Relaxed structures from a DFT study of the reaction H2O(g) → OH* + H* (dissociative adsorption) at the two atoms of one dimer (bare Ge and bare Ge) on clean Ge(001)-2×1

They can include metastable forms and reference structures, such as a clean host or a free molecule. Learned potentials proposed many of the starting structures, and made any amorphous part.

A slab (Ge112H34O), relaxed in r2SCAN+rVV10 with the first 64 atoms held:
147
Lattice="16.001 0 0 0 16.001 0 0 0 25" pbc="T T F"
H 2 0.829 6
H 6 0.829 6
H 10.001 0.829 6
H 14.001 0.829 6
H 2 3.171 6
H 6 3.171 6
H 10.001 3.171 6
H 14.001 3.171 6
H 2 4.829 6
H 6 4.829 6
H 10.001 4.829 6
H 14.001 4.829 6
H 2 7.171 6
H 6 7.171 6
H 10.001 7.171 6
H 14.001 7.171 6
H 2 8.83 6
H 6 8.83 6
H 10.001 8.83 6
H 14.001 8.83 6
H 2 11.172 6
H 6 11.172 6
H 10.001 11.172 6
H 14.001 11.172 6
H 2 12.83 6
H 6 12.83 6
H 10.001 12.83 6
H 14.001 12.83 6
H 2 15.172 6
H 6 15.172 6
H 10.001 15.172 6
H 14.001 15.172 6
Ge 2 2 7
Ge 6 2 7
Ge 10.001 2 7
Ge 14.001 2 7
Ge 2 6 7
Ge 6 6 7
Ge 10.001 6 7
Ge 14.001 6 7
Ge 2 10.001 7
Ge 6 10.001 7
Ge 10.001 10.001 7
Ge 14.001 10.001 7
Ge 2 14.001 7
Ge 6 14.001 7
Ge 10.001 14.001 7
Ge 14.001 14.001 7
Ge 0 2 8.414
Ge 4 2 8.414
Ge 8.001 2 8.414
Ge 12.001 2 8.414
Ge 0 6 8.414
Ge 4 6 8.414
Ge 8.001 6 8.414
Ge 12.001 6 8.414
Ge 0 10.001 8.414
Ge 4 10.001 8.414
Ge 8.001 10.001 8.414
Ge 12.001 10.001 8.414
Ge 0 14.001 8.414
Ge 4 14.001 8.414
Ge 8.001 14.001 8.414
Ge 12.001 14.001 8.414
Ge 4.064 0 9.825
Ge 7.979 0.004 9.819
Ge 12.058 0.001 9.822
Ge 15.989 0.001 9.823
Ge 4.016 4 9.826
Ge 7.94 3.999 9.826
Ge 12.012 3.999 9.825
Ge 15.937 4 9.825
Ge 4.067 8.001 9.826
Ge 7.988 8 9.826
Ge 12.059 8 9.825
Ge 15.988 8.001 9.825
Ge 4.017 12 9.824
Ge 7.939 11.999 9.823
Ge 12.012 11.999 9.822
Ge 15.939 12 9.821
Ge 2.032 0.001 11.145
Ge 10.019 0.007 11.134
Ge 1.969 4 11.144
Ge 2.034 8 11.144
Ge 1.97 12 11.141
Ge 9.969 11.994 11.142
Ge 9.971 3.998 11.152
Ge 10.028 8.004 11.151
Ge 14.03 0.003 11.321
Ge 5.974 4.001 11.333
Ge 13.969 3.999 11.33
Ge 6.035 8.005 11.336
Ge 14.029 7.998 11.327
Ge 5.974 12 11.331
Ge 13.972 11.997 11.322
Ge 6.03 15.998 11.334
Ge 2.002 2.001 12.535
Ge 10.006 1.995 12.543
Ge 2.002 6 12.534
Ge 10.003 6 12.535
Ge 2.007 10.002 12.531
Ge 10.016 9.998 12.541
Ge 2.002 13.999 12.53
Ge 9.992 14.009 12.499
Ge 6.006 2 12.794
Ge 14.002 1.997 12.79
Ge 6.008 6.002 12.795
Ge 14 5.999 12.791
Ge 6.017 10.007 12.802
Ge 13.998 9.998 12.785
Ge 6.011 13.997 12.798
Ge 13.999 14.002 12.773
Ge 3.917 1.873 14.129
Ge 11.922 1.865 14.14
Ge 0.087 2.128 14.128
Ge 8.093 2.131 14.139
Ge 0.087 5.868 14.128
Ge 8.096 5.876 14.134
Ge 3.917 6.13 14.128
Ge 11.915 6.128 14.13
Ge 3.916 9.875 14.131
Ge 11.91 9.872 14.12
Ge 0.087 10.122 14.115
Ge 8.11 10.148 14.144
Ge 0.082 13.876 14.116
Ge 8.109 13.858 14.125
Ge 3.911 14.129 14.128
Ge 11.884 14.123 14.05
Ge 0.986 -0.001 14.912
Ge 3.017 4.002 14.917
Ge 11.016 3.997 14.924
Ge 0.988 7.996 14.912
Ge 9.001 8.009 14.914
Ge 3.01 12.002 14.93
Ge 8.993 15.996 14.905
Ge 11.095 12.009 15.034
Ge 3.375 0 15.74
Ge 0.625 3.999 15.741
Ge 8.626 4.004 15.746
Ge 3.376 8.001 15.74
Ge 11.387 8.002 15.74
Ge 0.605 11.999 15.722
Ge 11.382 15.965 15.709
Ge 8.64 12.012 15.779
H 13.091 11.957 16.834
O 12.162 12.192 16.971
H 12.162 13.136 17.193

A slab (Ge112H34O), relaxed in r2SCAN+rVV10 with the first 64 atoms held:
147
Lattice="16.001 0 0 0 16.001 0 0 0 25" pbc="T T F"
H 2 0.829 6
H 6 0.829 6
H 10.001 0.829 6
H 14.001 0.829 6
H 2 3.171 6
H 6 3.171 6
H 10.001 3.171 6
H 14.001 3.171 6
H 2 4.829 6
H 6 4.829 6
H 10.001 4.829 6
H 14.001 4.829 6
H 2 7.171 6
H 6 7.171 6
H 10.001 7.171 6
H 14.001 7.171 6
H 2 8.83 6
H 6 8.83 6
H 10.001 8.83 6
H 14.001 8.83 6
H 2 11.172 6
H 6 11.172 6
H 10.001 11.172 6
H 14.001 11.172 6
H 2 12.83 6
H 6 12.83 6
H 10.001 12.83 6
H 14.001 12.83 6
H 2 15.172 6
H 6 15.172 6
H 10.001 15.172 6
H 14.001 15.172 6
Ge 2 2 7
Ge 6 2 7
Ge 10.001 2 7
Ge 14.001 2 7
Ge 2 6 7
Ge 6 6 7
Ge 10.001 6 7
Ge 14.001 6 7
Ge 2 10.001 7
Ge 6 10.001 7
Ge 10.001 10.001 7
Ge 14.001 10.001 7
Ge 2 14.001 7
Ge 6 14.001 7
Ge 10.001 14.001 7
Ge 14.001 14.001 7
Ge 0 2 8.414
Ge 4 2 8.414
Ge 8.001 2 8.414
Ge 12.001 2 8.414
Ge 0 6 8.414
Ge 4 6 8.414
Ge 8.001 6 8.414
Ge 12.001 6 8.414
Ge 0 10.001 8.414
Ge 4 10.001 8.414
Ge 8.001 10.001 8.414
Ge 12.001 10.001 8.414
Ge 0 14.001 8.414
Ge 4 14.001 8.414
Ge 8.001 14.001 8.414
Ge 12.001 14.001 8.414
Ge 4.067 0 9.824
Ge 7.991 0.001 9.825
Ge 12.062 0 9.826
Ge 15.988 0 9.827
Ge 4.015 4 9.825
Ge 7.94 4.002 9.826
Ge 12.012 4 9.826
Ge 15.935 4.001 9.825
Ge 4.063 8 9.823
Ge 7.98 7.995 9.816
Ge 12.061 7.999 9.822
Ge 15.989 8 9.823
Ge 4.014 12.001 9.824
Ge 7.939 12.003 9.822
Ge 12.013 12.001 9.823
Ge 15.937 12.002 9.823
Ge 2.035 0 11.144
Ge 1.968 3.999 11.142
Ge 2.033 8.001 11.144
Ge 10.02 7.991 11.129
Ge 1.967 12 11.142
Ge 9.969 12.007 11.144
Ge 9.971 3.999 11.153
Ge 10.032 15.993 11.151
Ge 6.035 -0.001 11.33
Ge 14.03 -0.002 11.333
Ge 5.973 4.001 11.331
Ge 13.968 4.001 11.333
Ge 6.03 8.001 11.328
Ge 14.032 8 11.324
Ge 5.973 12.002 11.327
Ge 13.971 12.007 11.327
Ge 2.002 2 12.534
Ge 10.002 1.996 12.538
Ge 2.003 5.999 12.53
Ge 10.007 6.004 12.538
Ge 2.001 10.001 12.534
Ge 9.993 9.986 12.496
Ge 2.006 14 12.533
Ge 10.026 14.001 12.544
Ge 6.006 2 12.79
Ge 14.002 2 12.793
Ge 6.005 6.002 12.792
Ge 14.005 6.006 12.793
Ge 6.006 10.002 12.785
Ge 14.005 10.001 12.776
Ge 6.014 14 12.792
Ge 14 14.003 12.8
Ge 11.886 9.88 14.047
Ge 3.918 1.873 14.127
Ge 11.916 1.876 14.133
Ge 0.089 2.129 14.129
Ge 8.09 2.13 14.134
Ge 0.092 5.871 14.127
Ge 8.094 5.873 14.133
Ge 3.916 6.132 14.126
Ge 11.922 6.139 14.14
Ge 3.918 9.875 14.124
Ge 0.084 10.132 14.127
Ge 8.099 10.139 14.112
Ge 0.091 13.871 14.127
Ge 8.104 13.87 14.126
Ge 3.922 14.132 14.126
Ge 11.913 14.132 14.141
Ge 0.991 -0.001 14.913
Ge 8.997 0.002 14.914
Ge 3.018 4.002 14.913
Ge 11.015 4.006 14.926
Ge 0.989 8.003 14.91
Ge 8.988 8.01 14.906
Ge 3.019 12.004 14.914
Ge 11.079 11.988 15.022
Ge 3.382 0.001 15.738
Ge 11.38 0.007 15.748
Ge 0.627 4.001 15.741
Ge 8.623 4.002 15.745
Ge 3.379 8.004 15.737
Ge 11.377 8.041 15.705
Ge 0.626 12.002 15.74
Ge 8.629 11.998 15.732
O 11.884 11.632 17.05
H 12.036 10.673 17.083
H 11.16 11.804 17.668
